Relaxed crystal structures

AcOF (P4/nmm), relaxed in r2SCAN:
{"group": "P4/nmm", "origin": 2, "cell": {"a": 4.222, "c": 6.042}, "sites": [["Ac", "2c", 0.25, 0.25, 0.2173], ["O", "2a", 0.75, 0.25, 0], ["F", "2b", 0.75, 0.25, 0.5]]}

LaOF (P42/mmc), relaxed in r2SCAN:
{"group": "P4_2/mmc", "cell": {"a": 4.061, "c": 11.524}, "sites": [["La", "2a", 0, 0, 0], ["La", "2f", 0.5, 0.5, 0.25], ["O", "4i", 0, 0.5, 0.1315], ["F", "4i", 0, 0.5, 0.3834]]}
